Relaxed crystal structures

MgIn2SnN4 (I-4), relaxed in r2SCAN:
{"group": "I-4", "cell": {"a": 4.899, "c": 9.819}, "sites": [["In", "2a", 0, 0, 0], ["Sn", "2b", 0, 0, 0.5], ["In", "2c", 0, 0.5, 0.25], ["Mg", "2d", 0, 0.5, 0.75], ["N", "8g", 0.2648, 0.2516, 0.1249]]}

MgGa2GeN4 (I-42m), relaxed in LDA:
{"group": "I-42m", "cell": {"a": 4.533, "c": 8.74}, "sites": [["Mg", "2a", 0, 0, 0], ["Ga", "4d", 0, 0.5, 0.25], ["Ge", "2b", 0, 0, 0.5], ["N", "8i", 0.2676, 0.2676, 0.1261]]}
